Relaxed structures: Pm-3m ScF3(110) on P63/mmc K3As(10-10)

5 cells of ScF3(110) on 2 of K3As(10-10), with [1-10] along [1-210]; the film is strained by +0.9% and +0.9% in the plane and −0.8% along its normal. The learned potential PET-MAD placed the film on the substrate, for up to three pairs of terminations. DFT then relaxed up to 6 Å on each side of the interface, with the rest of the substrate held and the rest of the film rigid, and the same atoms of each slab alone.

The interface (20 As, 105 F, 60 K and 35 Sc atoms), relaxed in r2SCAN+rVV10:
220
Lattice="5.7547 0 0 0 20.34 0 0 0 60.48" pbc="T T F"
K 2.877 7.632 6.828
K 2.877 17.802 6.828
K 5.749 0.759 8.428
K 5.747 4.322 8.425
K 5.749 10.929 8.428
K 5.747 14.492 8.425
As 5.746 7.625 8.647
As 5.746 17.795 8.647
As 2.869 2.536 10.047
As 2.869 12.706 10.047
K 2.866 5.908 10.21
K 2.871 9.344 10.216
K 2.866 16.078 10.21
K 2.871 19.514 10.216
K 5.75 2.539 11.763
K 5.75 12.709 11.763
K 5.752 7.619 11.916
K 5.752 17.789 11.916
K 2.877 0.833 13.497
K 2.877 4.252 13.497
As 2.877 7.628 13.497
K 2.877 11.003 13.497
K 2.877 14.422 13.497
As 2.877 17.797 13.497
As 0 2.543 15.158
K 0 5.918 15.158
K 0 9.337 15.158
As 0 12.713 15.158
K 0 16.088 15.158
K 0 19.507 15.158
K 2.877 2.543 16.819
K 2.877 7.628 16.819
K 2.877 12.713 16.819
K 2.877 17.797 16.819
K 0 0.833 18.48
K 0 4.252 18.48
As 0 7.628 18.48
K 0 11.003 18.48
K 0 14.422 18.48
As 0 17.797 18.48
As 2.877 2.543 20.142
K 2.877 5.918 20.142
K 2.877 9.337 20.142
As 2.877 12.713 20.142
K 2.877 16.088 20.142
K 2.877 19.507 20.142
K 0 2.543 21.803
K 0 7.628 21.803
K 0 12.713 21.803
K 0 17.797 21.803
K 2.877 0.833 23.464
K 2.877 4.252 23.464
As 2.877 7.628 23.464
K 2.877 11.003 23.464
K 2.877 14.422 23.464
As 2.877 17.797 23.464
As 0 2.543 25.125
K 0 5.918 25.125
K 0 9.337 25.125
As 0 12.713 25.125
K 0 16.088 25.125
K 0 19.507 25.125
K 2.932 7.091 26.685
K 2.983 17.727 26.791
K 3.044 1.942 26.947
K 2.883 12.012 26.916
As 0.058 7.419 28.269
K 0.082 13.731 28.404
K 0.542 4.083 28.468
As 0.197 17.331 28.461
K 2.773 8.962 29.472
K 2.98 15.4 29.548
K 0.281 0.151 29.961
K 3.534 18.462 30.518
K 4.209 5.828 30.631
K 5.588 10.34 30.591
As 2.65 12.278 30.612
As 2.886 1.871 31.294
F 3.84 8.137 31.691
F 3.965 16.205 31.753
F 4.994 19.875 32.28
F 5.053 4.167 32.356
K 0.335 13.877 32.595
F 5.169 11.518 32.703
F 3.098 5.894 33.135
Sc 3.326 11.953 33.149
K 0.361 1.925 33.155
F 2.984 18.266 33.231
Sc 3.424 0.104 33.329
Sc 3.425 3.704 33.318
Sc 3.28 7.907 33.505
F 3.41 14.249 33.485
Sc 3.298 16.269 33.525
F 3.072 9.896 33.594
F 3.753 1.9 34.286
F 1.538 16.053 34.437
F 1.724 0.001 34.546
F 1.723 3.834 34.542
F 1.607 7.831 34.543
F 1.679 12.212 34.492
F 4.703 7.814 34.825
F 4.683 4.186 34.925
F 4.692 16.384 34.872
F 4.718 19.939 34.897
F 4.566 12.267 34.987
F 0.435 1.895 36.053
Sc 0.467 3.957 36.144
F 0.489 10.007 36.071
Sc 0.429 12.069 36.076
F 0.5 14.147 36.128
Sc 0.477 20.184 36.141
Sc 0.466 7.987 36.192
Sc 0.474 16.146 36.198
F 0.676 18.146 36.194
F 0.585 5.977 36.268
F 1.918 3.924 37.562
F 4.795 3.924 37.562
F 1.918 7.992 37.562
F 4.795 7.992 37.562
F 1.918 12.06 37.562
F 4.795 12.06 37.562
F 1.918 16.128 37.562
F 4.795 16.128 37.562
F 1.918 20.196 37.562
F 4.795 20.196 37.562
F 3.357 1.89 38.976
Sc 3.357 3.924 38.976
F 3.357 5.958 38.976
Sc 3.357 7.992 38.976
F 3.357 10.026 38.976
Sc 3.357 12.06 38.976
F 3.357 14.094 38.976
Sc 3.357 16.128 38.976
F 3.357 18.162 38.976
Sc 3.357 20.196 38.976
F 1.918 3.924 40.391
F 4.795 3.924 40.391
F 1.918 7.992 40.391
F 4.795 7.992 40.391
F 1.918 12.06 40.391
F 4.795 12.06 40.391
F 1.918 16.128 40.391
F 4.795 16.128 40.391
F 1.918 20.196 40.391
F 4.795 20.196 40.391
F 0.479 1.89 41.806
Sc 0.479 3.924 41.806
F 0.479 5.958 41.806
Sc 0.479 7.992 41.806
F 0.479 10.026 41.806
Sc 0.479 12.06 41.806
F 0.479 14.094 41.806
Sc 0.479 16.128 41.806
F 0.479 18.162 41.806
Sc 0.479 20.196 41.806
F 1.918 3.924 43.22
F 4.795 3.924 43.22
F 1.918 7.992 43.22
F 4.795 7.992 43.22
F 1.918 12.06 43.22
F 4.795 12.06 43.22
F 1.918 16.128 43.22
F 4.795 16.128 43.22
F 1.918 20.196 43.22
F 4.795 20.196 43.22
F 3.357 1.89 44.635
Sc 3.357 3.924 44.635
F 3.357 5.958 44.635
Sc 3.357 7.992 44.635
F 3.357 10.026 44.635
Sc 3.357 12.06 44.635
F 3.357 14.094 44.635
Sc 3.357 16.128 44.635
F 3.357 18.162 44.635
Sc 3.357 20.196 44.635
F 1.918 3.924 46.049
F 4.795 3.924 46.049
F 1.918 7.992 46.049
F 4.795 7.992 46.049
F 1.918 12.06 46.049
F 4.795 12.06 46.049
F 1.918 16.128 46.049
F 4.795 16.128 46.049
F 1.918 20.196 46.049
F 4.795 20.196 46.049
F 0.479 1.888 47.412
Sc 0.478 3.92 47.449
F 0.479 5.956 47.412
Sc 0.478 7.988 47.449
F 0.479 10.024 47.412
Sc 0.478 12.056 47.449
F 0.479 14.092 47.412
Sc 0.478 16.124 47.449
F 0.479 18.16 47.412
Sc 0.478 20.192 47.449
F 4.905 3.929 48.941
F 4.905 7.997 48.941
F 4.905 12.065 48.941
F 4.905 16.133 48.941
F 4.905 20.201 48.941
F 1.792 3.928 48.954
F 1.792 7.996 48.954
F 1.792 12.064 48.954
F 1.792 16.132 48.954
F 1.792 20.2 48.954
F 3.349 1.894 50.036
F 3.349 5.962 50.036
F 3.349 10.03 50.036
F 3.349 14.098 50.036
F 3.349 18.166 50.036
Sc 3.352 3.927 50.185
Sc 3.352 7.995 50.185
Sc 3.352 12.063 50.185
Sc 3.352 16.131 50.185
Sc 3.352 20.199 50.185
F 3.342 3.937 52.008
F 3.342 8.005 52.008
F 3.342 12.073 52.008
F 3.342 16.141 52.008
F 3.342 20.209 52.008

The strained slab of Pm-3m ScF3(110) alone (105 F and 35 Sc atoms), relaxed in r2SCAN+rVV10:
140
Lattice="5.7547 0 0 0 20.34 0 0 0 33.6" pbc="T T F"
F 4.016 3.544 6.589
F 4.014 7.613 6.589
F 3.997 11.68 6.59
F 4.008 15.749 6.59
F 4.005 19.817 6.59
Sc 4.009 3.543 8.405
Sc 4.009 7.611 8.405
Sc 4.008 11.679 8.405
Sc 4.009 15.747 8.405
Sc 4.008 19.815 8.405
F 4.006 1.509 8.591
F 4.004 5.577 8.591
F 4.008 9.645 8.591
F 4.008 13.713 8.591
F 4.006 17.781 8.591
F 2.453 3.541 9.659
F 5.566 3.543 9.656
F 2.453 7.611 9.659
F 5.566 7.608 9.655
F 2.454 11.678 9.66
F 5.567 11.678 9.655
F 2.454 15.745 9.66
F 5.567 15.746 9.655
F 2.454 19.813 9.66
F 5.566 19.814 9.655
F 1.129 1.505 11.196
Sc 1.131 3.539 11.155
F 1.13 5.573 11.196
Sc 1.131 7.607 11.155
F 1.129 9.641 11.196
Sc 1.13 11.675 11.155
F 1.129 13.709 11.196
Sc 1.131 15.743 11.155
F 1.129 17.777 11.196
Sc 1.13 19.811 11.155
F 2.569 3.538 12.557
F 5.447 3.538 12.557
F 2.569 7.606 12.557
F 5.447 7.606 12.557
F 2.569 11.674 12.557
F 5.447 11.674 12.557
F 2.569 15.742 12.557
F 5.447 15.742 12.557
F 2.569 19.81 12.557
F 5.447 19.81 12.557
F 4.008 1.504 13.971
Sc 4.008 3.538 13.971
F 4.008 5.572 13.971
Sc 4.008 7.606 13.971
F 4.008 9.64 13.971
Sc 4.008 11.674 13.971
F 4.008 13.708 13.971
Sc 4.008 15.742 13.971
F 4.008 17.776 13.971
Sc 4.008 19.81 13.971
F 2.569 3.538 15.386
F 5.447 3.538 15.386
F 2.569 7.606 15.386
F 5.447 7.606 15.386
F 2.569 11.674 15.386
F 5.447 11.674 15.386
F 2.569 15.742 15.386
F 5.447 15.742 15.386
F 2.569 19.81 15.386
F 5.447 19.81 15.386
F 1.13 1.504 16.801
Sc 1.13 3.538 16.801
F 1.13 5.572 16.801
Sc 1.13 7.606 16.801
F 1.13 9.64 16.801
Sc 1.13 11.674 16.801
F 1.13 13.708 16.801
Sc 1.13 15.742 16.801
F 1.13 17.776 16.801
Sc 1.13 19.81 16.801
F 2.569 3.538 18.215
F 5.447 3.538 18.215
F 2.569 7.606 18.215
F 5.447 7.606 18.215
F 2.569 11.674 18.215
F 5.447 11.674 18.215
F 2.569 15.742 18.215
F 5.447 15.742 18.215
F 2.569 19.81 18.215
F 5.447 19.81 18.215
F 4.008 1.504 19.63
Sc 4.008 3.538 19.63
F 4.008 5.572 19.63
Sc 4.008 7.606 19.63
F 4.008 9.64 19.63
Sc 4.008 11.674 19.63
F 4.008 13.708 19.63
Sc 4.008 15.742 19.63
F 4.008 17.776 19.63
Sc 4.008 19.81 19.63
F 2.569 3.538 21.044
F 5.447 3.538 21.044
F 2.569 7.606 21.044
F 5.447 7.606 21.044
F 2.569 11.674 21.044
F 5.447 11.674 21.044
F 2.569 15.742 21.044
F 5.447 15.742 21.044
F 2.569 19.81 21.044
F 5.447 19.81 21.044
F 1.131 1.502 22.406
Sc 1.129 3.534 22.444
F 1.131 5.57 22.406
Sc 1.129 7.603 22.444
F 1.131 9.638 22.406
Sc 1.129 11.671 22.444
F 1.131 13.706 22.406
Sc 1.129 15.739 22.444
F 1.131 17.774 22.406
Sc 1.129 19.806 22.444
F 2.443 3.542 23.949
F 5.557 3.543 23.936
F 2.443 7.61 23.949
F 5.557 7.611 23.936
F 2.443 11.678 23.949
F 5.557 11.679 23.936
F 2.443 15.746 23.949
F 5.557 15.747 23.936
F 2.443 19.814 23.949
F 5.557 19.815 23.936
F 4.001 1.509 25.031
F 4.001 5.577 25.031
F 4.001 9.645 25.031
F 4.001 13.713 25.031
F 4.001 17.781 25.031
Sc 4.003 3.542 25.18
Sc 4.003 7.61 25.18
Sc 4.003 11.678 25.18
Sc 4.003 15.746 25.18
Sc 4.003 19.814 25.18
F 3.993 3.551 27.003
F 3.993 7.619 27.003
F 3.993 11.687 27.003
F 3.993 15.755 27.003
F 3.993 19.823 27.003
